Relaxed surfaces of AlTi2O5 (Cmcm)

Miller indices refer to the conventional cell with roughly a = 3.7 Å, b = 9.6 Å, c = 9.8 Å. A slab's termination, or an adsorbate's site, needn't be the most stable one. Unless it was free, the lattice is the bulk crystal's, which may come from another functional.

A (110) slab (6 Al, 30 O and 12 Ti atoms, net moment 6 μB), relaxed in r2SCAN:
48
Lattice="5.1992 0 0 0 9.615 0 0 0 23.808" pbc="T T F"
O 1.364 5.7 7.453
O 1.364 8.723 7.453
O 1.963 2.404 7.64
Ti 2.705 0.636 7.986
Ti 2.705 4.171 7.986
Al 2.311 7.211 8.075
O 3.645 5.962 8.254
O 3.645 8.46 8.254
O 4.554 1.117 8.41
O 4.554 3.691 8.41
Ti 0.115 5.417 8.829
Ti 0.115 9.006 8.829
Al 0.506 2.404 9.034
O 1.541 0.774 9.537
O 1.541 4.033 9.537
O 1.156 7.211 9.471
O 4.99 5.615 10.815
O 4.99 8.807 10.815
O 0.229 2.404 10.971
Al 0.842 7.211 11.311
Ti 1.294 0.619 11.459
Ti 1.294 4.189 11.459
O 2.086 5.938 11.809
O 2.086 8.485 11.809
O 3.006 1.13 11.999
O 3.006 3.677 11.999
Ti 3.798 5.426 12.349
Ti 3.798 8.996 12.349
Al 4.25 2.404 12.497
O 4.863 7.211 12.837
O 0.102 0.808 12.993
O 0.102 4 12.993
O 3.936 2.404 14.337
O 3.55 5.582 14.271
O 3.55 8.841 14.271
Al 4.586 7.211 14.774
Ti 4.976 0.609 14.979
Ti 4.976 4.198 14.979
O 0.538 5.924 15.398
O 0.538 8.498 15.398
O 1.447 1.155 15.554
O 1.447 3.653 15.554
Al 2.781 2.404 15.733
Ti 2.387 5.444 15.822
Ti 2.387 8.979 15.822
O 3.129 7.211 16.168
O 3.728 0.892 16.355
O 3.728 3.915 16.355

A (110) slab with H added as an adsorbate (12 Al, 1 H, 60 O and 24 Ti atoms, net moment 11 μB), relaxed in r2SCAN with the first 48 atoms held:
97
Lattice="-10.3984 0 0 -5.1992 -9.615 0 0 0 23.808" pbc="T T F"
O -9.035 -3.915 6.203
O -3.835 -3.915 6.203
O -9.035 -0.892 6.203
O -3.835 -0.892 6.203
O -13.635 -7.211 6.39
O -8.435 -7.211 6.39
Ti -12.893 -8.979 6.736
Ti -7.694 -8.979 6.736
Ti -12.893 -5.444 6.736
Ti -7.694 -5.444 6.736
Al -8.087 -2.404 6.825
Al -2.888 -2.404 6.825
O -11.952 -3.653 7.004
O -6.753 -3.653 7.004
O -6.753 -1.155 7.004
O -1.554 -1.155 7.004
O -11.044 -8.498 7.16
O -5.845 -8.498 7.16
O -11.044 -5.924 7.16
O -5.845 -5.924 7.16
Ti -10.283 -4.198 7.579
Ti -5.084 -4.198 7.579
Ti -10.283 -0.609 7.579
Ti -5.084 -0.609 7.579
Al -9.892 -7.211 7.784
Al -4.693 -7.211 7.784
O -9.242 -2.404 8.221
O -4.043 -2.404 8.221
O -14.056 -8.841 8.287
O -8.857 -8.841 8.287
O -8.857 -5.582 8.287
O -3.658 -5.582 8.287
O -10.608 -4 9.565
O -5.408 -4 9.565
O -10.608 -0.808 9.565
O -5.408 -0.808 9.565
O -10.17 -7.211 9.721
O -4.971 -7.211 9.721
Al -9.557 -2.404 10.061
Al -4.358 -2.404 10.061
Ti -14.303 -8.996 10.209
Ti -9.104 -8.996 10.209
Ti -9.104 -5.426 10.209
Ti -3.905 -5.426 10.209
O -8.313 -3.677 10.559
O -3.113 -3.677 10.559
O -8.313 -1.13 10.559
O -3.113 -1.13 10.559
O -12.597 -8.484 10.749
O -12.59 -5.94 10.74
O -7.392 -5.939 10.749
O -7.395 -8.488 10.757
Ti -11.801 -4.196 11.095
Ti -6.601 -4.191 11.099
Ti -6.601 -0.619 11.092
Ti -1.406 -0.624 11.121
Al -11.347 -7.211 11.242
Al -6.149 -7.213 11.246
O -10.743 -2.407 11.582
O -5.537 -2.401 11.583
O -10.302 -8.803 11.729
O -5.099 -8.817 11.746
O -10.297 -5.621 11.739
O -5.095 -5.61 11.741
O -12.055 -4.065 13.005
O -6.846 -4.026 13.021
O -6.819 -0.761 13.028
O -1.635 -0.779 13.048
O -11.661 -7.22 13.088
O -6.448 -7.202 13.083
Al -11.021 -2.389 13.523
Al -5.803 -2.407 13.516
Ti -10.629 -8.982 13.714
Ti -5.417 -9.019 13.728
Ti -10.623 -5.415 13.734
Ti -5.41 -5.416 13.723
O -9.864 -3.69 14.14
O -4.65 -3.69 14.127
O -9.829 -1.114 14.117
O -4.608 -1.121 14.116
O -8.924 -8.476 14.249
O -14.145 -8.462 14.307
O -8.953 -5.972 14.309
O -3.748 -5.959 14.304
Al -12.817 -7.209 14.492
Al -7.608 -7.212 14.473
Ti -8.013 -4.18 14.569
Ti -2.798 -4.154 14.569
Ti -7.985 -0.638 14.575
Ti -2.886 -0.622 14.691
O -7.254 -2.392 14.912
O -2.045 -2.417 14.871
O -11.862 -8.718 15.107
O -6.661 -8.719 15.082
O -11.862 -5.701 15.108
O -6.67 -5.692 15.093
H -3.103 -0.638 16.377

A (110) slab with N added as an adsorbate (12 Al, 1 N, 60 O and 24 Ti atoms, net moment 9 μB), relaxed in r2SCAN with the first 48 atoms held:
97
Lattice="-10.3984 0 0 -5.1992 -9.615 0 0 0 23.808" pbc="T T F"
O -9.035 -3.915 6.203
O -3.835 -3.915 6.203
O -9.035 -0.892 6.203
O -3.835 -0.892 6.203
O -13.635 -7.211 6.39
O -8.435 -7.211 6.39
Ti -12.893 -8.979 6.736
Ti -7.694 -8.979 6.736
Ti -12.893 -5.444 6.736
Ti -7.694 -5.444 6.736
Al -8.087 -2.404 6.825
Al -2.888 -2.404 6.825
O -11.952 -3.653 7.004
O -6.753 -3.653 7.004
O -6.753 -1.155 7.004
O -1.554 -1.155 7.004
O -11.044 -8.498 7.16
O -5.845 -8.498 7.16
O -11.044 -5.924 7.16
O -5.845 -5.924 7.16
Ti -10.283 -4.198 7.579
Ti -5.084 -4.198 7.579
Ti -10.283 -0.609 7.579
Ti -5.084 -0.609 7.579
Al -9.892 -7.211 7.784
Al -4.693 -7.211 7.784
O -9.242 -2.404 8.221
O -4.043 -2.404 8.221
O -14.056 -8.841 8.287
O -8.857 -8.841 8.287
O -8.857 -5.582 8.287
O -3.658 -5.582 8.287
O -10.608 -4 9.565
O -5.408 -4 9.565
O -10.608 -0.808 9.565
O -5.408 -0.808 9.565
O -10.17 -7.211 9.721
O -4.971 -7.211 9.721
Al -9.557 -2.404 10.061
Al -4.358 -2.404 10.061
Ti -14.303 -8.996 10.209
Ti -9.104 -8.996 10.209
Ti -9.104 -5.426 10.209
Ti -3.905 -5.426 10.209
O -8.313 -3.677 10.559
O -3.113 -3.677 10.559
O -8.313 -1.13 10.559
O -3.113 -1.13 10.559
O -12.59 -8.47 10.75
O -7.391 -5.953 10.748
O -7.391 -8.49 10.762
O -12.589 -5.932 10.762
Ti -6.609 -4.206 11.072
Ti -6.609 -0.602 11.074
Ti -11.812 -4.199 11.158
Ti -1.413 -0.608 11.159
Al -11.336 -7.199 11.274
Al -6.137 -7.224 11.274
O -5.591 -2.404 11.514
O -10.715 -2.404 11.555
O -5.096 -8.807 11.722
O -10.295 -5.614 11.722
O -10.277 -8.78 11.763
O -5.078 -5.644 11.762
O -11.998 -4.065 13.027
O -6.914 -4.028 12.958
O -6.911 -0.782 12.959
O -1.596 -0.743 13.029
O -11.625 -7.188 13.126
O -6.428 -7.233 13.124
Al -10.854 -2.401 13.44
Al -5.816 -2.404 13.408
Ti -10.446 -8.972 13.761
Ti -5.432 -8.998 13.787
Ti -5.249 -5.451 13.759
Ti -10.63 -5.422 13.786
O -4.619 -3.71 13.826
O -4.619 -1.101 13.832
O -9.673 -3.714 13.992
O -9.674 -1.092 13.999
O -14.096 -8.426 14.271
O -8.9 -5.994 14.275
Al -12.771 -7.184 14.546
Al -7.573 -7.237 14.547
Ti -7.921 -4.193 14.493
Ti -7.923 -0.609 14.495
O -8.915 -8.516 14.569
O -3.717 -5.906 14.569
Ti -2.931 -3.746 14.939
O -7.21 -2.406 14.867
O -1.504 -2.407 14.881
Ti -2.935 -1.079 14.948
O -11.841 -8.818 15.086
O -6.643 -5.601 15.084
O -6.5 -8.644 15.184
O -11.705 -5.768 15.182
N -3.645 -2.416 15.941

A (110) slab (12 Al, 60 O and 24 Ti atoms, net moment 12 μB), relaxed in r2SCAN with the first 48 atoms held:
96
Lattice="-10.3984 0 0 -5.1992 -9.615 0 0 0 23.808" pbc="T T F"
O -9.035 -3.915 6.203
O -3.835 -3.915 6.203
O -9.035 -0.892 6.203
O -3.835 -0.892 6.203
O -13.635 -7.211 6.39
O -8.435 -7.211 6.39
Ti -12.893 -8.979 6.736
Ti -7.694 -8.979 6.736
Ti -12.893 -5.444 6.736
Ti -7.694 -5.444 6.736
Al -8.087 -2.404 6.825
Al -2.888 -2.404 6.825
O -11.952 -3.653 7.004
O -6.753 -3.653 7.004
O -6.753 -1.155 7.004
O -1.554 -1.155 7.004
O -11.044 -8.498 7.16
O -5.845 -8.498 7.16
O -11.044 -5.924 7.16
O -5.845 -5.924 7.16
Ti -10.283 -4.198 7.579
Ti -5.084 -4.198 7.579
Ti -10.283 -0.609 7.579
Ti -5.084 -0.609 7.579
Al -9.892 -7.211 7.784
Al -4.693 -7.211 7.784
O -9.242 -2.404 8.221
O -4.043 -2.404 8.221
O -14.056 -8.841 8.287
O -8.857 -8.841 8.287
O -8.857 -5.582 8.287
O -3.658 -5.582 8.287
O -10.608 -4 9.565
O -5.408 -4 9.565
O -10.608 -0.808 9.565
O -5.408 -0.808 9.565
O -10.17 -7.211 9.721
O -4.971 -7.211 9.721
Al -9.557 -2.404 10.061
Al -4.358 -2.404 10.061
Ti -14.303 -8.996 10.209
Ti -9.104 -8.996 10.209
Ti -9.104 -5.426 10.209
Ti -3.905 -5.426 10.209
O -8.313 -3.677 10.559
O -3.113 -3.677 10.559
O -8.313 -1.13 10.559
O -3.113 -1.13 10.559
O -7.391 -8.484 10.746
O -7.391 -5.94 10.739
O -12.592 -8.487 10.76
O -12.593 -5.937 10.755
Ti -11.8 -4.187 11.103
Ti -6.599 -4.193 11.092
Ti -6.602 -0.627 11.108
Ti -1.402 -0.615 11.095
Al -11.349 -7.211 11.249
Al -6.147 -7.21 11.248
O -10.732 -2.398 11.584
O -5.535 -2.409 11.583
O -5.098 -8.802 11.741
O -10.294 -5.613 11.747
O -5.102 -5.621 11.734
O -10.294 -8.813 11.752
O -12.038 -4.013 13.028
O -6.862 -4.05 13.004
O -6.853 -0.809 13.032
O -1.648 -0.76 13.014
O -11.655 -7.21 13.09
O -6.473 -7.208 13.092
Al -11.002 -2.397 13.52
Al -5.819 -2.396 13.525
Ti -10.606 -9.005 13.722
Ti -5.429 -8.99 13.732
Ti -10.608 -5.41 13.727
Ti -5.434 -5.411 13.73
O -9.836 -3.687 14.119
O -4.642 -1.107 14.117
O -4.67 -3.679 14.157
O -9.853 -1.108 14.154
O -8.961 -8.452 14.332
O -14.181 -8.425 14.325
O -8.951 -5.956 14.314
O -3.752 -5.946 14.284
Al -12.824 -7.197 14.474
Al -7.62 -7.204 14.499
Ti -2.826 -4.17 14.562
Ti -7.985 -4.147 14.574
Ti -8.025 -0.596 14.582
Ti -2.795 -0.64 14.573
O -7.248 -2.434 14.921
O -2.06 -2.384 14.919
O -11.898 -8.734 15.091
O -6.675 -8.719 15.116
O -11.875 -5.687 15.096
O -6.669 -5.696 15.122
